Relaxed structures: Fm-3m Pd(111) on C2/c SrSiO3(10-1)

14 cells of Pd(111) on 1 of SrSiO3(10-1), with [2-31] along [010]; the film is strained by +3.6% and −2.4% in the plane and −0.4% along its normal. The learned potential PET-MAD placed the film on the substrate, for up to three pairs of terminations. DFT then relaxed up to 6 Å on each side of the interface, with the rest of the substrate held and the rest of the film rigid, and the same atoms of each slab alone.

The interface (O72Pd84Si24Sr24), relaxed in r2SCAN+rVV10:
204
Lattice="7.1194 0 0 0 13.0894 0 0 0 46.08" pbc="T T F"
O 2.652 4.014 7.063
O 0.899 10.55 7.061
Sr 1.597 2.084 8.052
Sr 1.968 8.631 8.052
Si 3.199 4.836 8.278
Si 0.361 11.38 8.277
O 4.858 4.779 8.501
O 5.822 11.328 8.505
O 2.848 6.376 8.611
O 0.72 12.918 8.606
O 6.605 2.725 8.744
O 4.081 9.27 8.738
Si 5.866 3.917 9.486
Si 4.815 10.461 9.485
Sr 5.453 0.608 9.625
O 2.6 3.989 9.637
Sr 5.224 7.15 9.623
O 0.963 10.532 9.634
O 2.925 1.468 10.235
O 0.639 8.012 10.232
O 6.627 5.027 10.354
O 4.05 11.567 10.355
O 4.903 3.101 10.594
O 5.778 9.644 10.592
Si 3.258 2.953 10.748
Si 0.304 9.496 10.746
Sr 1.66 5.887 11.054
Sr 1.899 12.432 11.054
O 6.477 0.153 11.713
O 4.201 6.697 11.713
O 2.894 3.55 12.177
O 0.666 10.095 12.175
Sr 5.401 4.478 12.763
Sr 5.278 11.023 12.763
Si 6.816 0.875 13.089
Si 3.863 7.42 13.089
O 1.352 0.754 13.273
O 2.208 7.298 13.273
O 0.46 5.364 13.429
O 3.1 11.909 13.429
O 6.443 2.378 13.467
O 4.236 8.922 13.467
Sr 1.78 3.199 14.308
Si 1.192 6.471 14.308
O 4.501 6.471 14.308
Sr 1.78 9.743 14.308
Si 2.368 13.016 14.308
O 6.178 13.016 14.308
O 4.236 4.02 15.148
O 6.443 10.565 15.148
O 3.1 1.034 15.186
O 0.46 7.578 15.186
O 2.208 5.644 15.342
O 1.352 12.189 15.342
Si 3.863 5.522 15.527
Si 6.816 12.067 15.527
Sr 5.278 1.92 15.852
Sr 5.401 8.464 15.852
O 0.657 2.791 16.467
O 2.903 9.335 16.467
O 4.216 6.254 16.9
O 6.463 12.799 16.9
Sr 1.841 0.581 17.514
Sr 1.718 7.125 17.514
Si 0.303 3.523 17.84
Si 3.256 10.068 17.84
O 5.767 3.401 18.024
O 4.912 9.946 18.024
O 4.02 1.466 18.18
O 0.676 5.025 18.218
O 6.659 8.011 18.18
O 2.884 11.57 18.218
O 0.942 2.574 19.059
Si 4.751 2.574 19.059
Sr 5.34 5.846 19.059
O 2.618 9.118 19.059
Si 5.928 9.118 19.059
Sr 5.34 12.391 19.059
O 0.676 0.122 19.899
O 4.02 3.681 19.937
O 2.884 6.667 19.899
O 6.659 10.226 19.937
O 5.767 1.747 20.093
O 4.912 8.291 20.093
Si 0.303 1.625 20.278
Si 3.256 8.169 20.278
Sr 1.839 4.566 20.607
Sr 1.724 11.114 20.612
O 6.452 5.475 21.189
O 4.223 12.02 21.181
O 0.664 2.346 21.654
O 2.898 8.894 21.653
Sr 5.231 3.212 22.251
Sr 5.466 9.75 22.251
Si 6.833 6.146 22.582
Si 3.857 12.688 22.578
O 1.351 5.973 22.753
O 2.221 12.514 22.768
O 4.186 1.099 23.03
O 3.071 4.037 23.013
O 6.511 7.647 23.036
O 0.503 10.582 23.042
O 4.539 11.711 23.739
Sr 1.724 1.912 23.793
O 6.162 5.173 23.755
Sr 1.858 8.455 23.794
Si 2.341 5.182 23.858
Si 1.245 11.723 23.884
O 6.457 2.701 24.517
O 4.255 9.243 24.519
O 3.103 6.375 24.565
O 0.497 12.916 24.606
O 1.3 4.378 24.876
O 2.298 10.916 24.892
Si 6.785 4.196 24.961
Si 3.934 10.739 24.96
Sr 5.506 0.585 25.249
Sr 5.194 7.134 25.266
O 4.631 11.4 26.244
O 6.106 4.852 26.262
Pd 3.13 1.804 27.836
Pd 0.608 2.706 27.943
Pd 5.179 3.61 27.896
Pd 2.663 4.571 27.907
Pd 2.124 7.419 27.868
Pd 6.713 8.344 27.911
Pd 1.626 10.197 27.887
Pd 6.21 11.139 27.904
Pd 3.593 12.163 27.943
Pd 1.075 13.06 27.857
Pd 0.149 5.55 27.951
Pd 4.146 9.212 27.959
Pd 5.686 0.873 28.101
Pd 4.631 6.489 28.088
Pd 2.691 0.27 30.1
Pd 1.65 5.896 30.113
Pd 1.159 8.708 30.147
Pd 0.627 11.503 30.099
Pd 0.158 1.207 30.206
Pd 4.69 2.202 30.156
Pd 2.164 3.083 30.156
Pd 6.744 4.022 30.179
Pd 4.191 4.936 30.202
Pd 6.244 6.845 30.204
Pd 3.672 7.779 30.206
Pd 5.729 9.618 30.173
Pd 3.176 10.566 30.159
Pd 5.217 12.397 30.208
Pd 2.206 11.861 32.348
Pd 4.247 0.637 32.365
Pd 1.718 1.561 32.373
Pd 6.285 2.495 32.387
Pd 3.736 3.43 32.385
Pd 1.198 4.377 32.377
Pd 5.768 5.306 32.389
Pd 3.215 6.242 32.373
Pd 0.692 7.181 32.372
Pd 5.262 8.114 32.401
Pd 2.715 9.053 32.39
Pd 0.18 9.992 32.364
Pd 4.745 10.91 32.388
Pd 6.794 12.777 32.389
Pd 1.24 0.03 34.59
Pd 5.817 0.965 34.59
Pd 3.274 1.899 34.59
Pd 0.732 2.834 34.59
Pd 5.308 3.769 34.59
Pd 2.766 4.704 34.59
Pd 0.223 5.639 34.59
Pd 4.8 6.574 34.59
Pd 2.257 7.509 34.59
Pd 6.834 8.444 34.59
Pd 4.291 9.379 34.59
Pd 1.749 10.314 34.59
Pd 6.325 11.249 34.59
Pd 3.783 12.184 34.59
Pd 2.841 0.385 36.794
Pd 0.298 1.32 36.794
Pd 4.875 2.255 36.794
Pd 2.333 3.19 36.794
Pd 6.909 4.125 36.794
Pd 4.367 5.06 36.794
Pd 1.824 5.995 36.794
Pd 6.401 6.93 36.794
Pd 3.858 7.865 36.794
Pd 1.315 8.8 36.794
Pd 5.892 9.735 36.794
Pd 3.35 10.67 36.794
Pd 0.807 11.605 36.794
Pd 5.384 12.54 36.794
Pd 4.444 0.742 39.031
Pd 1.901 1.677 39.031
Pd 6.478 2.612 39.031
Pd 3.935 3.547 39.031
Pd 1.393 4.482 39.031
Pd 5.969 5.417 39.031
Pd 3.427 6.352 39.031
Pd 0.884 7.287 39.031
Pd 5.461 8.222 39.031
Pd 2.918 9.157 39.031
Pd 0.376 10.091 39.031
Pd 4.952 11.027 39.031
Pd 2.41 11.961 39.031
Pd 6.987 12.896 39.031

The strained slab of Fm-3m Pd(111) alone (Pd84), relaxed in r2SCAN+rVV10:
84
Lattice="7.1194 0 0 0 13.0894 0 0 0 25.6" pbc="T T F"
Pd 0.543 2.727 7.249
Pd 5.121 3.663 7.248
Pd 2.578 4.598 7.25
Pd 0.036 5.534 7.248
Pd 4.613 6.468 7.249
Pd 4.105 9.274 7.249
Pd 1.562 10.207 7.25
Pd 1.056 13.013 7.25
Pd 5.632 0.861 7.251
Pd 3.087 1.795 7.251
Pd 2.069 7.403 7.251
Pd 6.646 8.339 7.25
Pd 6.14 11.144 7.251
Pd 3.598 12.079 7.251
Pd 2.67 0.278 9.489
Pd 0.126 1.213 9.489
Pd 4.704 2.15 9.49
Pd 2.16 3.084 9.489
Pd 6.737 4.019 9.487
Pd 4.194 4.953 9.488
Pd 1.651 5.887 9.489
Pd 6.228 6.823 9.488
Pd 3.686 7.758 9.487
Pd 1.143 8.693 9.489
Pd 5.72 9.629 9.489
Pd 3.178 10.562 9.488
Pd 0.635 11.499 9.489
Pd 5.212 12.434 9.49
Pd 4.279 0.627 11.7
Pd 1.737 1.562 11.698
Pd 6.314 2.497 11.698
Pd 3.771 3.432 11.699
Pd 1.228 4.367 11.698
Pd 5.805 5.301 11.698
Pd 3.262 6.237 11.699
Pd 0.719 7.171 11.699
Pd 5.295 8.106 11.698
Pd 2.753 9.04 11.698
Pd 0.211 9.976 11.699
Pd 4.788 10.911 11.7
Pd 2.246 11.845 11.698
Pd 6.822 12.781 11.699
Pd 1.305 0.036 13.912
Pd 5.881 0.971 13.912
Pd 3.339 1.906 13.912
Pd 0.796 2.841 13.912
Pd 5.373 3.776 13.912
Pd 2.83 4.71 13.912
Pd 0.288 5.645 13.912
Pd 4.864 6.58 13.912
Pd 2.322 7.515 13.912
Pd 6.898 8.45 13.912
Pd 4.356 9.385 13.912
Pd 1.813 10.32 13.912
Pd 6.39 11.255 13.912
Pd 3.847 12.19 13.912
Pd 2.906 0.391 16.115
Pd 0.363 1.326 16.115
Pd 4.94 2.261 16.115
Pd 2.397 3.196 16.115
Pd 6.974 4.131 16.115
Pd 4.431 5.066 16.115
Pd 1.889 6.001 16.115
Pd 6.465 6.936 16.115
Pd 3.923 7.871 16.115
Pd 1.38 8.806 16.115
Pd 5.957 9.741 16.115
Pd 3.414 10.676 16.115
Pd 0.872 11.611 16.115
Pd 5.448 12.546 16.115
Pd 4.509 0.748 18.352
Pd 1.966 1.683 18.352
Pd 6.543 2.618 18.352
Pd 4 3.553 18.352
Pd 1.457 4.488 18.352
Pd 6.034 5.423 18.352
Pd 3.491 6.358 18.352
Pd 0.949 7.293 18.352
Pd 5.526 8.228 18.352
Pd 2.983 9.163 18.352
Pd 0.44 10.098 18.352
Pd 5.017 11.033 18.352
Pd 2.474 11.968 18.352
Pd 7.051 12.902 18.352
